Relaxed structures from a DFT study of these cases:
- Ge on In's site with added H near the interface of amorphous HfO2 on amorphous In3GaZn2O8
- Ge on In's site near the interface of amorphous HfO2 on amorphous In3GaZn2O8

They can include metastable forms and reference structures, such as a clean host or a free molecule. Learned potentials proposed many of the starting structures, and made any amorphous part.

A periodic cell (Ga10GeHHf40In29O160Zn20), relaxed in r2SCAN:
261
Lattice="11 0 0 0 11 0 0 0 26.6804" pbc="T T T"
In 1.715 9.24 0.25
O 4.336 5.719 0.316
O 5.043 10.997 0.525
Ga 0.835 4.06 0.733
O 3.456 8.242 0.73
In 9.621 1.815 0.937
O 10.508 5.376 0.911
Zn 5.015 1.867 1.058
O 0.394 7.769 1.126
O 6.982 5.287 1.414
Zn 6.899 7.383 1.411
O 7.418 9.611 1.462
O 8.848 7.315 1.61
In 9.609 9.368 1.785
O 0.555 2.602 1.91
O 0.695 10.188 1.91
In 1.853 0.935 2.003
O 1.926 5.013 2.001
In 4.839 9.482 1.952
In 3.642 6.478 2.089
Zn 7.193 0.41 2.165
In 8.861 5.229 2.311
O 3.537 2.148 2.407
Zn 5.896 4.091 2.412
Ga 0.715 6.428 2.393
O 9.213 0.386 2.472
O 6.372 2.243 2.512
O 9.101 3.167 2.767
O 5.369 7.583 2.759
O 3.116 10.391 2.968
Zn 2.998 3.775 3.316
O 2.104 7.297 3.296
O 4.577 4.986 3.451
O 5.798 10.684 3.514
O 10.502 5.861 3.662
In 1.535 9.206 3.712
Zn 4.278 0.86 3.789
O 10.267 9.066 3.894
Zn 7.702 2.354 3.956
In 10.954 3.406 3.96
O 0.681 1.285 4.221
O 7.871 5.594 4.21
In 9.945 0.122 4.49
In 5.763 6.527 4.627
In 9.225 7.341 4.643
O 1.834 3.855 4.849
O 7.264 8.045 4.908
O 8.005 0.644 4.976
In 6.645 9.916 5.297
O 3.521 1.389 5.435
O 9.763 3.662 5.641
O 7.025 3.027 5.677
O 3.85 6.833 5.714
Ga 8.043 4.604 5.812
O 1.846 9.12 5.791
In 1.54 1.327 6.171
In 2.595 5.205 6.253
O 6.261 5.412 6.312
O 4.725 9.702 6.285
O 10.686 0.098 6.486
O 9.861 7.963 6.521
Ga 3.41 8.421 6.481
Ga 4.214 0.408 6.842
Zn 5.447 3.526 6.844
Zn 0.266 9.22 6.91
In 7.587 1.385 6.993
O 7.393 10.313 7.227
O 5.522 1.519 7.45
O 8.736 5.373 7.401
O 0.956 5.57 7.434
O 3.789 4.163 7.543
In 10.496 4.015 7.655
O 2.662 0.292 7.785
O 0.834 2.346 7.882
Ga 9.074 7.125 7.907
O 9.036 2.322 8.092
Zn 6.528 5.966 8.102
O 3.096 8.043 8.361
In 10.342 0.616 8.547
O 6.361 4.035 8.784
O 7.487 7.58 8.755
O 0.484 9.765 8.787
Zn 1.203 6.652 9.004
In 7.029 9.715 9.153
O 10.302 7.061 9.282
Zn 2.061 2.1 9.356
Zn 5.351 1.164 9.463
In 2.524 9.953 9.506
In 4.395 4.346 9.595
O 5.274 6.39 9.623
O 7.232 1.077 9.698
O 9.081 10.053 9.72
O 4.705 10.296 9.724
In 8.021 3.342 9.772
O 10.006 4.296 9.767
O 3.977 2.374 9.869
Ge 3.755 7.254 9.878
O 2.741 5.773 10.028
Ga 10.499 8.836 10.262
O 10.436 1.279 10.489
O 1.355 8.075 10.555
O 2.193 0.606 10.679
Ga 9.717 5.949 10.802
O 1.68 3.168 11.077
O 7.941 5.293 11.143
In 6.963 7.131 11.093
H 3.807 8.162 11.081
O 6.533 9.15 11.137
In 8.566 0.593 11.253
O 9.12 7.712 11.352
In 10.65 3.111 11.605
O 8.507 2.726 11.744
Ga 5 10.1 11.708
Zn 0.75 0.412 11.893
In 3.548 1.962 11.926
O 4.112 4.168 11.936
In 2.107 4.952 12.046
O 10.869 9.692 12.029
O 10.903 5.314 12.104
O 5.394 0.903 12.24
O 3.261 9.55 12.218
O 5.478 6.796 12.558
In 1.513 8.376 12.713
Zn 8.087 4.255 12.914
O 8.136 10.729 13.033
O 10.806 1.571 13.131
In 9.22 8.839 13.146
Ga 5.047 5.151 13.186
O 2.304 6.513 13.411
O 2.592 1.108 13.55
O 6.402 4.05 13.729
O 5.353 9.85 13.732
O 10.786 7.584 13.848
O 1.244 3.948 13.867
Zn 5.906 8.006 14.031
O 7.786 7.757 14.085
Hf 6.401 0.449 14.22
Zn 3.346 10.334 14.169
O 9.284 4.679 14.356
Hf 0.107 5.685 14.361
Zn 9.793 0.768 14.674
Hf 1.199 2.105 14.679
O 2.211 8.731 14.804
O 4.351 5.302 14.924
O 5.204 1.946 15.076
O 0.491 10.983 15.342
O 8.109 0.437 15.394
Hf 3.138 6.974 15.394
Zn 8.351 6.743 15.55
O 10.428 2.47 15.648
Hf 5.833 3.909 15.72
O 4.909 7.968 15.697
O 1.544 5.839 15.941
O 2.464 2.432 16.22
O 10.06 6 16.238
O 3.141 10.761 16.195
O 5.899 10.811 16.208
O 7.516 2.822 16.332
O 6.997 5.457 16.332
Hf 9.27 3.928 16.383
Hf 1.398 9.767 16.588
Hf 4.35 1.229 16.82
O 7.649 7.955 17.041
Hf 5.822 8.964 17.197
Hf 7.794 0.937 17.31
O 4.702 3.429 17.317
O 2.547 7.806 17.359
O 10.829 8.317 17.363
O 0.122 4.117 17.606
O 9.491 10.694 17.642
Hf 0.659 6.45 17.694
Hf 2.002 3.338 17.914
O 8.63 4.661 18.195
O 5.954 1.299 18.317
O 9.234 2.072 18.269
Hf 7.084 6.038 18.313
Hf 9.058 8.822 18.312
O 5.324 7.411 18.432
O 1.322 10.69 18.443
O 4.486 9.92 18.524
O 7.241 10.04 18.53
O 3.37 1.913 18.661
O 2.192 5.176 18.759
O 0.894 2.141 19.125
Hf 10.498 0.559 19.213
O 5.991 4.838 19.332
Hf 3.583 8.146 19.316
Hf 5.244 3.021 19.413
Hf 10.036 3.67 19.422
O 10.672 5.867 19.515
O 8.354 7.193 19.474
O 1.454 7.707 19.74
Hf 2.516 0.658 20.047
O 10.017 9.49 19.987
Hf 5.926 10.723 20.037
O 6.815 2.444 20.509
O 4.518 1.039 20.72
O 9.831 1.927 20.711
O 8.709 4.496 20.733
Hf 1.516 5.771 20.651
O 3.614 6.613 20.664
O 2.729 9.684 20.714
O 5.127 9.074 20.932
O 0.658 0.173 20.989
O 0.479 3.985 21.043
O 4.28 3.696 21.119
Hf 9.287 6.346 21.123
Hf 0.705 9.07 21.18
O 7.36 10.698 21.393
O 2.307 1.915 21.693
O 0.086 6.971 21.899
Hf 7.483 3.477 21.993
Hf 0.332 2.132 22.057
O 8.023 7.611 22.087
Hf 4.393 5.489 22.186
O 6.404 5.2 22.376
O 2.26 5.627 22.54
Hf 4.144 2.14 22.625
Hf 3.912 9.126 22.558
Hf 8.199 9.527 22.655
O 1.958 8.555 22.814
O 10.211 9.404 22.79
O 4.186 0.021 23.112
O 8.844 5.356 23.093
O 6.182 2.352 23.264
O 8.878 2.598 23.289
O 4.797 7.36 23.28
O 4.031 4.045 23.604
O 0.608 0.651 23.724
O 0.431 3.228 23.807
Hf 7.25 6.58 23.79
Hf 1.342 6.862 23.812
O 7.263 8.64 24.261
O 8.6 10.906 24.273
Hf 9.725 4.179 24.527
O 3.209 1.83 24.552
Hf 7.507 1.7 24.684
Hf 10.502 10.236 24.68
O 6.121 0.174 24.933
O 10.921 5.894 24.899
O 3.724 9.187 24.864
O 5.749 5.774 24.988
O 2.789 6.288 25.053
Hf 4.114 0.106 25.248
O 0.574 8.488 25.237
Hf 1.173 1.877 25.261
O 8.059 3.488 25.519
O 8.384 6.273 25.505
Hf 3.858 4.295 25.57
Hf 4.473 7.365 25.568
Hf 7.277 9.86 26.058
O 10.832 0.552 26.201
O 10.604 3.109 26.193
O 9.286 9.126 26.219
O 5.297 3.131 26.338
O 2.173 3.494 26.28
Zn 6.762 4.683 26.283
Hf 10.026 7.093 26.341
O 2.374 0.3 26.512
O 6.021 8.275 26.554
O 7.902 0.942 26.671

A periodic cell (Ga10GeHHf40In29O160Zn20), relaxed in r2SCAN:
261
Lattice="11 0 0 0 11 0 0 0 26.6804" pbc="T T T"
In 1.723 9.252 0.247
O 4.338 5.73 0.314
O 5.047 0.002 0.492
Ga 0.837 4.078 0.734
O 3.473 8.256 0.711
In 9.619 1.838 0.938
O 10.503 5.384 0.885
Zn 5.028 1.871 1.069
O 0.414 7.771 1.107
O 6.994 5.303 1.404
Zn 6.902 7.393 1.403
O 7.404 9.64 1.446
O 8.854 7.333 1.561
In 9.601 9.387 1.77
O 0.559 2.61 1.887
O 0.689 10.215 1.868
In 1.86 0.964 2.012
O 1.94 5.037 1.985
In 4.845 9.51 1.953
In 3.66 6.497 2.104
Zn 7.209 0.418 2.216
In 8.875 5.249 2.31
O 9.221 0.401 2.445
O 3.557 2.168 2.422
Zn 5.912 4.11 2.423
Ga 0.736 6.446 2.393
O 6.418 2.269 2.458
O 5.39 7.61 2.74
O 9.131 3.193 2.763
O 3.119 10.413 2.946
Zn 3.021 3.8 3.337
O 2.115 7.335 3.294
O 4.601 5.012 3.453
O 5.788 10.717 3.506
O 10.513 5.88 3.646
In 1.504 9.245 3.665
Zn 4.252 0.869 3.824
Zn 7.716 2.417 3.929
O 10.258 9.085 3.867
In 10.982 3.426 3.979
O 0.711 1.304 4.226
O 7.887 5.604 4.221
In 9.964 0.145 4.474
In 5.8 6.547 4.629
In 9.243 7.365 4.637
O 8.02 0.692 4.92
O 1.852 3.932 4.853
O 7.287 8.07 4.911
In 6.678 9.951 5.273
O 3.532 1.414 5.487
O 7.051 3.083 5.66
O 9.822 3.706 5.687
O 3.874 6.898 5.654
O 1.851 9.293 5.741
Ga 8.102 4.633 5.834
In 1.55 1.262 6.199
In 2.598 5.285 6.254
Ga 3.415 8.527 6.304
O 4.772 9.775 6.291
O 6.295 5.456 6.352
O 10.68 0.088 6.5
O 9.952 7.899 6.522
Zn 5.468 3.599 6.828
Ga 4.28 0.474 6.891
In 7.656 1.435 6.923
Zn 0.286 9.219 6.914
O 7.469 10.366 7.191
O 5.591 1.619 7.464
O 8.759 5.323 7.481
O 3.828 4.27 7.56
In 10.575 3.992 7.711
O 1.098 5.527 7.659
O 2.758 0.321 7.903
O 0.863 2.272 7.949
Ga 9.178 7.066 7.915
O 9.062 2.33 8.121
Zn 6.571 5.997 8.14
O 3.095 8.064 8.196
H 3.927 7.639 8.488
In 10.351 0.589 8.557
O 7.569 7.577 8.753
O 0.568 9.725 8.811
O 6.329 4.181 8.937
In 7.066 9.74 9.091
Zn 1.411 6.701 9.151
O 10.379 7.001 9.301
Zn 2.154 1.912 9.366
Zn 5.432 1.286 9.45
In 2.657 9.814 9.497
In 4.323 4.422 9.585
O 4.937 10.356 9.643
O 9.113 10.025 9.726
O 7.294 1.117 9.762
In 8.018 3.317 9.787
O 10.042 4.229 9.832
O 5.245 6.736 9.791
O 3.997 2.408 9.917
Ga 10.522 8.806 10.254
O 10.49 1.181 10.532
O 2.907 5.896 10.504
O 1.28 8.033 10.667
O 2.368 0.378 10.826
Ga 9.815 5.886 10.807
In 7.152 7.14 10.95
O 1.687 3.003 11.149
Ge 4.099 7.115 11.087
O 8 5.282 11.203
O 6.725 9.132 11.186
In 8.593 0.538 11.297
O 9.226 7.665 11.366
O 3.676 8.779 11.411
In 10.638 3.021 11.61
Ga 5.176 10.085 11.567
O 8.513 2.681 11.786
Zn 0.786 0.346 11.909
In 3.567 1.877 11.966
O 4.072 4.011 12.111
O 10.82 9.671 12.114
O 5.44 0.864 12.249
In 2.064 4.756 12.206
O 10.915 5.246 12.187
O 5.207 6.712 12.476
In 1.309 8.249 12.777
Zn 8.094 4.217 12.925
O 8.106 10.69 13.11
O 10.789 1.488 13.16
In 9.128 8.78 13.15
Ga 4.978 5.026 13.296
O 2.316 6.469 13.426
O 2.579 0.961 13.588
O 5.128 9.8 13.576
O 6.436 4.118 13.824
O 10.663 7.512 13.944
O 1.194 3.852 13.984
O 7.657 7.582 13.962
Zn 5.84 8.039 13.993
Hf 6.311 0.397 14.231
O 9.253 4.597 14.419
Hf 0.044 5.6 14.417
Zn 3.343 10.335 14.373
Zn 9.7 0.683 14.665
Hf 1.13 1.965 14.733
O 2.229 8.742 14.663
O 4.308 5.278 15.002
O 5.21 1.934 15.092
O 7.997 0.453 15.442
Hf 3.095 6.958 15.393
O 0.412 10.9 15.37
Zn 8.286 6.699 15.533
O 10.378 2.37 15.695
O 4.876 7.94 15.657
Hf 5.825 3.895 15.804
O 1.504 5.821 15.943
O 5.709 10.682 16.083
O 2.443 2.373 16.228
O 10.009 5.967 16.268
O 3.035 10.735 16.296
O 7.485 2.831 16.408
Hf 9.27 3.878 16.432
O 6.939 5.468 16.377
Hf 1.308 9.724 16.681
Hf 4.295 1.199 16.832
O 7.641 7.956 17.002
Hf 5.795 8.919 17.188
O 4.626 3.412 17.341
O 2.473 7.839 17.291
Hf 7.798 0.96 17.362
O 10.775 8.293 17.383
O 0.12 4.093 17.605
Hf 0.626 6.426 17.706
O 9.475 10.698 17.669
Hf 2.009 3.323 17.915
O 8.623 4.658 18.211
O 5.919 1.265 18.27
O 9.23 2.085 18.285
Hf 7.075 6.019 18.345
Hf 9.016 8.82 18.327
O 5.29 7.378 18.412
O 4.476 9.894 18.504
O 7.2 10.035 18.482
O 1.264 10.663 18.475
O 3.347 1.869 18.662
O 2.176 5.174 18.743
O 0.889 2.131 19.13
Hf 10.474 0.561 19.249
O 5.971 4.806 19.323
Hf 5.223 2.992 19.433
Hf 10.043 3.679 19.449
Hf 3.584 8.145 19.361
O 10.664 5.862 19.515
O 8.335 7.199 19.477
O 1.465 7.705 19.725
O 9.992 9.485 19.996
Hf 5.883 10.691 20.022
Hf 2.489 0.666 20.083
O 6.824 2.426 20.471
O 4.512 1.035 20.706
O 9.817 1.941 20.724
O 8.694 4.507 20.723
Hf 1.519 5.771 20.658
O 3.614 6.586 20.657
O 2.708 9.695 20.714
O 5.077 9.034 20.894
O 0.631 0.173 21.009
O 0.478 3.991 21.044
O 4.277 3.688 21.122
Hf 9.282 6.349 21.147
Hf 0.691 9.066 21.187
O 7.335 10.654 21.347
O 2.294 1.921 21.701
O 0.094 6.976 21.88
Hf 7.479 3.466 21.977
Hf 0.314 2.136 22.091
O 8.014 7.616 22.073
Hf 4.397 5.491 22.211
O 6.409 5.192 22.368
O 2.257 5.632 22.54
Hf 4.142 2.144 22.641
Hf 3.9 9.123 22.582
Hf 8.206 9.531 22.642
O 1.957 8.557 22.806
O 10.218 9.394 22.782
O 4.183 0.024 23.092
O 8.857 5.375 23.071
O 6.181 2.347 23.228
O 8.888 2.613 23.265
O 4.804 7.361 23.259
O 4.032 4.046 23.607
O 0.602 0.668 23.715
O 0.435 3.248 23.805
Hf 7.252 6.588 23.794
Hf 1.345 6.866 23.829
O 7.272 8.651 24.238
O 8.611 10.923 24.227
O 3.209 1.833 24.538
Hf 9.722 4.2 24.532
Hf 7.514 1.7 24.671
Hf 10.499 10.244 24.682
O 3.738 9.189 24.839
O 6.124 0.181 24.899
O 10.925 5.902 24.891
O 5.748 5.779 24.979
O 2.797 6.296 25.043
Hf 4.115 0.113 25.247
O 0.581 8.498 25.223
Hf 1.17 1.883 25.27
O 8.039 3.507 25.478
O 8.398 6.268 25.477
Hf 3.86 4.303 25.582
Hf 4.481 7.372 25.587
Hf 7.275 9.882 26.052
O 10.829 0.56 26.183
O 10.595 3.118 26.176
O 9.282 9.142 26.191
O 5.291 3.125 26.32
O 2.168 3.505 26.268
Zn 6.753 4.678 26.29
Hf 10.028 7.107 26.343
O 2.374 0.313 26.484
O 6.049 8.272 26.517
O 7.922 0.952 26.619

A periodic cell (Ga10GeHHf40In29O160Zn20), relaxed in r2SCAN:
261
Lattice="11 0 0 0 11 0 0 0 26.6804" pbc="T T T"
O 4.33 5.697 0.32
In 1.728 9.235 0.262
O 5.065 10.963 0.489
Ga 0.84 4.062 0.731
O 3.476 8.229 0.723
In 9.62 1.813 0.936
O 10.512 5.372 0.891
Zn 5.062 1.843 1.031
O 0.412 7.754 1.113
O 6.977 5.276 1.424
Zn 6.912 7.382 1.406
O 7.43 9.612 1.455
O 8.861 7.314 1.563
In 9.633 9.363 1.794
O 0.558 2.594 1.883
O 0.725 10.174 1.908
In 1.858 0.936 2.04
O 1.932 5.003 2.018
In 4.852 9.483 1.963
In 3.667 6.464 2.11
Zn 7.243 0.379 2.244
In 8.873 5.249 2.303
O 3.558 2.156 2.355
Ga 0.74 6.437 2.4
O 9.251 0.379 2.468
O 6.369 2.216 2.514
Zn 5.914 4.077 2.458
O 9.109 3.181 2.723
O 5.4 7.581 2.75
O 3.155 10.404 2.974
Zn 3.018 3.751 3.321
O 2.13 7.303 3.307
O 4.584 4.983 3.481
O 5.835 10.661 3.523
Zn 4.357 0.906 3.736
O 10.529 5.845 3.661
In 1.575 9.222 3.746
Zn 7.747 2.383 3.926
In 10.962 3.42 3.928
O 10.303 9.055 3.893
O 0.729 1.286 4.194
O 7.895 5.617 4.201
In 10.016 0.106 4.521
In 5.822 6.549 4.627
In 9.292 7.35 4.696
O 8.069 0.673 4.936
O 1.861 3.767 4.893
O 7.323 8.048 4.965
In 6.714 9.932 5.308
O 3.633 1.487 5.384
O 7.047 3.071 5.63
O 9.777 3.654 5.627
O 3.927 6.872 5.715
Ga 8.082 4.63 5.797
O 1.917 9.155 5.829
In 1.626 1.522 6.114
In 2.66 5.23 6.184
O 6.305 5.431 6.334
O 4.801 9.765 6.349
O 10.809 0.131 6.534
Ga 3.49 8.462 6.465
O 9.964 8.01 6.568
Ga 4.332 0.519 6.779
Zn 5.474 3.599 6.841
In 7.686 1.457 6.917
Zn 0.373 9.263 6.993
O 7.516 10.389 7.208
O 0.977 5.541 7.336
O 5.623 1.629 7.443
O 8.792 5.402 7.402
In 10.518 4.008 7.636
O 3.811 4.242 7.583
O 2.776 0.51 7.747
O 0.883 2.381 7.93
Ga 9.175 7.139 7.926
O 9.092 2.359 8.108
Zn 6.611 6.014 8.103
O 3.1 8.112 8.388
In 10.423 0.649 8.555
O 7.584 7.599 8.781
O 6.38 4.141 8.87
Zn 1.252 6.526 8.904
O 0.655 9.724 8.957
In 7.117 9.766 9.103
O 10.423 7.087 9.317
In 2.763 10.155 9.31
Zn 5.484 1.37 9.432
Zn 2.126 2.164 9.386
In 4.399 4.438 9.616
O 4.949 10.462 9.586
O 5.311 6.538 9.665
O 9.155 10.103 9.729
O 7.334 1.178 9.761
In 8.064 3.363 9.78
O 10.062 4.327 9.797
O 4.015 2.442 9.919
Ge 3.826 7.411 9.897
O 2.758 5.967 10.115
Ga 10.478 8.862 10.322
O 10.538 1.282 10.518
O 2.356 0.517 10.81
Ga 9.76 5.953 10.821
H 1.943 8.356 10.938
O 3.591 8.739 11.033
O 1.71 3.183 11.125
In 6.983 7.126 11.063
O 1.103 7.869 11.05
O 6.661 9.165 11.117
O 7.981 5.313 11.193
In 8.643 0.635 11.297
O 9.153 7.725 11.364
Ga 5.113 10.109 11.512
In 10.679 3.12 11.647
O 8.565 2.752 11.773
Zn 0.792 0.404 11.905
In 3.56 1.998 11.976
O 4.059 4.212 11.982
In 2.075 5.018 12.086
O 5.384 0.901 12.222
O 10.89 5.328 12.181
O 10.739 9.762 12.165
O 5.413 6.801 12.486
Zn 8.076 4.246 12.929
O 7.993 10.758 13.032
In 1.086 8.38 13.118
In 8.986 8.858 13.14
O 10.759 1.522 13.156
Ga 5.047 5.176 13.194
O 4.999 9.815 13.49
O 2.545 1.01 13.562
O 2.112 6.525 13.551
O 6.383 4.068 13.74
O 1.185 3.887 13.896
Zn 5.716 8.032 13.956
O 10.46 7.534 14.065
O 7.591 7.799 14.137
Hf 6.263 0.39 14.187
O 9.253 4.612 14.407
Hf 0.049 5.607 14.433
Zn 3.31 10.402 14.409
Zn 9.698 0.726 14.712
Hf 1.119 2.045 14.705
O 2.204 8.783 14.809
O 4.31 5.312 14.926
O 5.184 1.938 15.05
O 7.975 0.424 15.414
Hf 3.078 6.923 15.437
O 0.393 10.895 15.351
Zn 8.321 6.766 15.543
O 10.377 2.407 15.695
Hf 5.816 3.91 15.728
O 4.819 7.966 15.667
O 1.496 5.769 16.001
O 5.66 10.675 16.039
O 2.422 2.43 16.21
O 6.976 5.446 16.336
O 9.998 5.96 16.294
O 2.991 10.795 16.324
O 7.468 2.817 16.362
Hf 9.226 3.902 16.436
Hf 1.275 9.744 16.699
Hf 4.29 1.241 16.813
O 7.609 7.931 17.056
Hf 5.772 8.923 17.177
Hf 7.781 0.956 17.338
O 4.658 3.411 17.297
O 2.453 7.818 17.333
O 10.755 8.294 17.398
O 0.073 4.087 17.631
Hf 0.601 6.427 17.738
O 9.468 10.692 17.662
Hf 1.956 3.327 17.919
O 5.903 1.266 18.249
O 8.584 4.644 18.226
O 9.196 2.074 18.288
Hf 7.057 6.025 18.322
Hf 8.991 8.819 18.342
O 5.257 7.369 18.39
O 4.463 9.882 18.504
O 7.185 10.05 18.468
O 1.244 10.666 18.497
O 3.328 1.899 18.654
O 2.152 5.158 18.767
O 0.859 2.12 19.138
Hf 10.444 0.554 19.263
O 5.94 4.823 19.313
Hf 3.558 8.132 19.349
Hf 5.212 3.005 19.411
Hf 10.009 3.667 19.46
O 10.638 5.852 19.532
O 8.313 7.185 19.486
O 1.433 7.693 19.738
O 9.967 9.485 20.009
Hf 5.867 10.686 20.017
Hf 2.473 0.667 20.073
O 6.802 2.426 20.462
O 4.493 1.025 20.695
O 9.79 1.929 20.734
O 8.674 4.5 20.739
Hf 1.495 5.76 20.677
O 3.592 6.586 20.662
O 2.692 9.69 20.709
O 5.07 9.03 20.893
O 0.616 0.168 21.017
O 4.271 3.679 21.116
O 0.454 3.978 21.054
Hf 9.261 6.343 21.159
Hf 0.678 9.061 21.196
O 7.319 10.646 21.347
O 2.28 1.914 21.7
O 0.075 6.966 21.896
Hf 7.458 3.45 21.979
Hf 0.3 2.123 22.095
O 7.997 7.615 22.084
Hf 4.388 5.48 22.201
O 6.399 5.18 22.372
O 2.248 5.62 22.549
Hf 4.131 2.131 22.633
Hf 3.894 9.107 22.575
Hf 8.19 9.531 22.653
O 1.948 8.546 22.806
O 10.204 9.387 22.793
O 4.174 0.008 23.09
O 8.844 5.373 23.087
O 6.169 2.33 23.231
O 8.873 2.605 23.271
O 4.803 7.345 23.259
O 4.024 4.035 23.599
O 0.593 0.656 23.726
O 0.43 3.232 23.809
Hf 7.239 6.581 23.801
Hf 1.339 6.857 23.838
O 8.604 10.92 24.242
O 7.261 8.646 24.25
O 3.208 1.82 24.538
Hf 9.719 4.182 24.532
Hf 7.499 1.696 24.684
Hf 10.492 10.229 24.694
O 3.738 9.168 24.841
O 6.119 0.171 24.902
O 10.916 5.889 24.894
O 5.739 5.762 24.987
O 2.793 6.284 25.05
Hf 4.111 0.092 25.242
O 0.581 8.484 25.232
Hf 1.172 1.866 25.277
O 8.044 3.495 25.494
O 8.381 6.266 25.495
Hf 3.869 4.278 25.575
Hf 4.474 7.354 25.593
Hf 7.268 9.871 26.066
O 10.833 0.54 26.201
O 10.597 3.1 26.177
O 9.281 9.13 26.198
O 5.314 3.095 26.288
O 2.169 3.497 26.265
Zn 6.76 4.678 26.298
Hf 10.023 7.097 26.343
O 2.379 0.29 26.484
O 6.043 8.254 26.532
O 7.907 0.943 26.638
